Relaxed structures: NaTlGeF6

In NaTlGeF6, every Na atom was replaced by Li or Ag. Each began in the structure of NaTlGeF6, and the atoms and the lattice relaxed within its symmetry.

NaTlGeF6 (F-43m), relaxed in LDA (Quantum ESPRESSO):
{"group": "F-43m", "cell": {"a": 8.096}, "sites": [["F", "24g", 0.0274, 0.25, 0.75], ["Ge", "4d", 0.25, 0.25, 0.75], ["Na", "4c", 0.25, 0.25, 0.25], ["Tl", "4b", 0, 0, 0.5]]}

NaTlGeF6 (F-43m), relaxed in r2SCAN+rVV10 (VASP):
{"group": "F-43m", "cell": {"a": 8.186}, "sites": [["F", "24g", 0.028, 0.25, 0.75], ["Ge", "4d", 0.25, 0.25, 0.75], ["Na", "4c", 0.25, 0.25, 0.25], ["Tl", "4b", 0, 0, 0.5]]}

LiTlGeF6 (F-43m), unstable to distortion according to a learned potential, relaxed in r2SCAN+rVV10 (VASP):
{"group": "F-43m", "cell": {"a": 7.936}, "sites": [["F", "24g", 0.0202, 0.25, 0.75], ["Ge", "4d", 0.25, 0.25, 0.75], ["Li", "4c", 0.25, 0.25, 0.25], ["Tl", "4b", 0, 0, 0.5]]}

AgTlGeF6 (F-43m), relaxed in LDA (Quantum ESPRESSO):
{"group": "F-43m", "cell": {"a": 8.288}, "sites": [["Ag", "4c", 0.25, 0.25, 0.25], ["F", "24g", 0.0322, 0.25, 0.75], ["Ge", "4d", 0.25, 0.25, 0.75], ["Tl", "4b", 0, 0, 0.5]]}

AgTlGeF6 (F-43m), relaxed in r2SCAN+rVV10 (VASP):
{"group": "F-43m", "cell": {"a": 8.43}, "sites": [["Ag", "4c", 0.25, 0.25, 0.25], ["F", "24g", 0.0345, 0.25, 0.75], ["Ge", "4d", 0.25, 0.25, 0.75], ["Tl", "4b", 0, 0, 0.5]]}

AgTlGeF6 (F-43m), held on the lattice of NaTlGeF6, relaxed in PBEsol (VASP):
{"group": "F-43m", "cell": {"a": 8.277}, "sites": [["Ag", "4c", 0.25, 0.25, 0.25], ["F", "24g", 0.0312, 0.25, 0.75], ["Ge", "4d", 0.25, 0.25, 0.75], ["Tl", "4b", 0, 0, 0.5]]}

AgTlGeF6 (F-43m), held on the lattice of NaTlGeF6, relaxed in r2SCAN+rVV10 (VASP):
{"group": "F-43m", "cell": {"a": 8.186}, "sites": [["Ag", "4c", 0.25, 0.25, 0.25], ["F", "24g", 0.0301, 0.25, 0.75], ["Ge", "4d", 0.25, 0.25, 0.75], ["Tl", "4b", 0, 0, 0.5]]}
